Relaxed structures from a DFT study of one Cu atom on free-standing graphene with a single C vacancy

They can include metastable forms and reference structures, such as a clean host or a free molecule. Learned potentials proposed many of the starting structures, and made any amorphous part.

A slab (C71Cu, net moment 1 μB), relaxed in r2SCAN+rVV10:
72
Lattice="14.7285 0 0 -7.3642 12.7552 0 0 0 14" pbc="T T F"
C 7.361 0 6.204
C 7.361 1.418 6.218
C 6.139 2.131 6.233
C 8.584 2.13 6.248
C 6.138 3.548 6.245
C -1.23 7.786 6.24
C 1.222 7.786 6.24
C -0.004 8.494 6.224
C -0.004 9.913 6.21
C -1.227 10.624 6.221
C 1.218 10.624 6.23
C -1.221 12.042 6.215
C 1.214 12.041 6.227
C 4.928 0.001 6.274
C 9.792 0 6.299
C 4.92 1.418 6.278
C 9.802 1.417 6.305
C 3.692 2.125 6.338
C 3.687 3.545 6.294
C 8.585 3.548 6.257
C 11.035 3.544 6.32
C -0.003 4.238 6.345
C 2.457 4.248 6.311
C 12.265 4.247 6.332
C 4.91 4.256 6.262
C 7.361 4.259 6.254
C 9.812 4.255 6.28
C -2.459 5.663 6.288
C -0.004 5.659 6.281
C 2.453 5.664 6.275
C 4.909 5.674 6.277
C 7.361 5.677 6.292
C 9.813 5.673 6.288
C -1.23 6.368 6.267
C 1.222 6.368 6.261
C 3.679 6.376 6.275
C 6.135 6.387 6.309
C 8.586 6.387 6.313
C 11.042 6.376 6.285
C -3.684 7.793 6.295
C 3.676 7.793 6.295
C -2.456 8.497 6.263
C 2.447 8.496 6.267
C -2.451 9.913 6.272
C 2.443 9.912 6.286
C 11.031 2.124 6.37
C -1.236 3.537 6.387
C 1.231 3.539 6.373
C 6.134 7.803 6.383
C 8.587 7.804 6.382
C -4.91 8.504 6.367
C 4.901 8.503 6.373
C -4.899 9.918 6.45
C -3.669 10.623 6.377
C 3.659 10.622 6.401
C -3.644 12.041 6.393
C 3.635 12.039 6.424
C 2.486 1.415 6.473
C 12.237 1.412 6.506
C 0 1.471 6.535
C 1.24 2.114 6.472
C 13.484 2.111 6.49
C 7.36 8.522 6.46
C 4.889 9.915 6.468
C 7.359 9.932 6.632
C 4.837 12.75 6.627
C -4.846 12.753 6.589
C -6.119 10.63 6.66
C 6.107 10.627 6.68
C -5.97 12.006 6.92
C 5.96 11.998 6.958
Cu 0.005 0.098 7.796

A slab (C71), relaxed in r2SCAN+rVV10:
71
Lattice="14.7285 0 0 -7.3642 12.7552 0 0 0 14" pbc="T T F"
C 2.493 0.004 6.998
C 4.928 0.001 6.994
C 7.363 0 6.996
C 9.797 0.001 6.997
C 12.232 0.004 6.999
C -0.001 1.365 6.992
C 2.483 1.418 6.992
C 4.921 1.418 6.992
C 7.363 1.419 6.994
C 9.804 1.418 6.994
C 12.242 1.418 6.992
C 1.216 2.063 6.99
C 3.69 2.128 6.99
C 6.14 2.131 6.993
C 8.586 2.131 6.994
C 11.036 2.128 6.991
C 13.51 2.063 6.989
C -1.22 3.506 6.987
C 1.218 3.506 6.989
C 3.686 3.546 6.991
C 11.04 3.546 6.991
C 6.138 3.551 6.995
C 8.588 3.551 6.995
C -0.001 4.22 6.988
C 2.448 4.231 6.99
C 12.277 4.231 6.99
C 4.909 4.259 6.995
C 7.363 4.263 6.997
C 9.816 4.259 6.994
C -0.001 5.648 6.992
C -2.452 5.654 6.993
C 2.45 5.654 6.995
C 4.909 5.677 7
C 7.363 5.683 7.001
C 9.817 5.677 6.998
C -3.68 6.375 6.997
C -1.225 6.362 6.994
C 1.222 6.361 6.996
C 3.678 6.375 7
C 6.136 6.395 7.004
C 8.59 6.395 7.002
C -3.681 7.796 7
C -1.226 7.782 6.998
C 1.224 7.782 7.001
C 3.679 7.796 7.006
C 6.135 7.814 7.009
C 8.591 7.814 7.006
C -4.908 8.517 7.004
C -2.451 8.497 7
C -0.001 8.491 7
C 2.448 8.497 7.005
C 4.905 8.517 7.01
C 7.363 8.537 7.01
C -4.904 9.939 7.005
C -2.447 9.913 7
C -0.001 9.911 7.001
C 2.444 9.913 7.005
C 4.901 9.939 7.011
C 7.363 9.953 7.013
C -3.67 10.63 7
C -1.223 10.623 6.999
C 1.221 10.623 7.002
C 3.668 10.63 7.006
C -6.138 10.676 7.009
C 6.135 10.675 7.012
C -3.65 12.042 6.997
C -1.219 12.042 6.996
C 1.216 12.042 6.999
C 3.647 12.042 7.001
C -6.048 12.067 7.006
C 6.046 12.068 7.006
